Relaxed structures: P21/c As2S3(010) on P63/mmc LaSeF(10-12)

1 cell of As2S3(010) on 1 of LaSeF(10-12), with [100] along [1-210]; the film is strained by −1.2% and −4.5% in the plane and +2.4% along its normal. The learned potential PET-MAD placed the film on the substrate, for up to three pairs of terminations. DFT then relaxed up to 6 Å on each side of the interface, with the rest of the substrate held and the rest of the film rigid, and the same atoms of each slab alone.

The interface (16 As, 14 F, 14 La, 24 S and 14 Se atoms), relaxed in r2SCAN+rVV10:
82
Lattice="4.2054 0 0 0 10.9627 0 0 0 50.4" pbc="T T F"
F 2.107 9.999 6.605
Se 2.1 2.071 7.07
La 0 4.221 7.114
Se 4.202 7.38 7.293
F 2.102 5.147 7.538
La 0.004 10.403 7.557
F 0.003 1.192 9.369
La 2.103 6.835 9.388
Se 2.104 9.865 9.902
Se 4.2 4.351 9.964
La 2.106 1.96 10.34
F 0.003 7.522 10.431
F 2.103 3.621 12.189
La 0 9.102 12.189
Se 0 1.283 12.643
Se 2.103 6.765 12.643
La 0 4.428 13.097
F 2.103 9.909 13.097
La 2.103 0.559 14.911
F 0 6.041 14.911
Se 2.103 3.703 15.365
Se 0 9.185 15.365
F 0 1.366 15.819
La 2.103 6.847 15.819
La 0 2.979 17.633
F 2.103 8.46 17.633
Se 2.103 0.642 18.087
Se 0 6.123 18.087
F 2.103 3.786 18.54
La 0 9.267 18.54
F 4.2 10.898 20.297
La 2.124 5.438 20.364
Se 2.11 8.551 20.8
Se 0.006 3.076 20.864
La 2.092 0.688 21.292
F 0.029 6.249 21.279
La 0.026 7.912 23.095
F 2.105 2.269 23.378
Se 4.154 10.921 23.361
Se 2.16 5.407 23.508
La 0.012 3.207 23.88
F 2.113 8.419 24.042
As 2.724 10.455 26.098
S 0.134 1.112 26.169
S 4.155 5.257 26.328
As 2.558 6.901 26.505
S 4.085 8.616 26.584
S 2.031 3.165 27.54
As 0.718 1.425 28.378
S 2.216 10.711 28.387
As 0.7 4.794 28.451
S 2.122 6.537 28.76
S 2.507 2.87 31.073
S 2.502 9.001 31.298
As 3.98 4.435 31.814
As 4.011 7.471 31.983
S 0.549 0.429 32.119
S 2.658 5.907 32.943
As 1.911 1.988 33.079
As 1.874 9.922 33.246
S 0.4 3.515 33.764
S 0.402 8.359 33.986
S 0.296 0.785 36.004
S 0.302 5.61 36.21
As 3.026 10.179 36.738
As 3.002 7.141 36.894
S 2.249 3.224 37.053
S 0.154 8.702 37.852
As 0.9 1.656 38.011
As 0.921 4.707 38.168
S 2.406 0.127 38.694
S 2.401 6.269 38.903
S 2.786 2.747 41.042
S 2.796 9.079 41.198
As 0.059 4.37 41.664
As 0.088 7.478 41.749
S 0.813 0.414 42.211
S 2.915 5.903 42.648
As 2.186 1.992 43.093
As 2.163 9.83 43.22
S 0.696 3.597 43.683
S 0.684 8.215 43.804

The strained slab of P21/c As2S3(010) alone (16 As and 24 S atoms), relaxed in r2SCAN+rVV10:
40
Lattice="4.2054 0 0 0 10.9627 0 0 0 30.72" pbc="T T F"
S 0.203 1.096 6.554
S 0.194 5.674 6.685
As 2.949 10.434 7.123
As 2.929 7.292 7.267
S 2.185 3.388 7.707
S 0.078 8.88 8.156
As 0.816 1.81 8.616
As 0.847 4.917 8.707
S 2.301 0.205 9.149
S 2.304 6.554 9.317
S 2.709 3.029 11.444
S 2.705 9.159 11.669
As 4.183 4.593 12.185
As 0.008 7.629 12.354
S 0.752 0.587 12.49
S 2.861 6.065 13.315
As 2.114 2.146 13.45
As 2.077 10.081 13.618
S 0.603 3.673 14.135
S 0.605 8.517 14.357
S 0.499 0.943 16.376
S 0.505 5.768 16.581
As 3.229 10.338 17.11
As 3.205 7.299 17.265
S 2.452 3.382 17.425
S 0.357 8.861 18.224
As 1.103 1.814 18.382
As 1.123 4.865 18.54
S 2.609 0.286 19.065
S 2.604 6.428 19.274
S 2.989 2.905 21.414
S 2.998 9.237 21.569
As 0.262 4.528 22.035
As 0.291 7.636 22.121
S 1.016 0.572 22.582
S 3.118 6.061 23.019
As 2.389 2.15 23.465
As 2.366 9.988 23.591
S 0.899 3.755 24.054
S 0.887 8.373 24.175
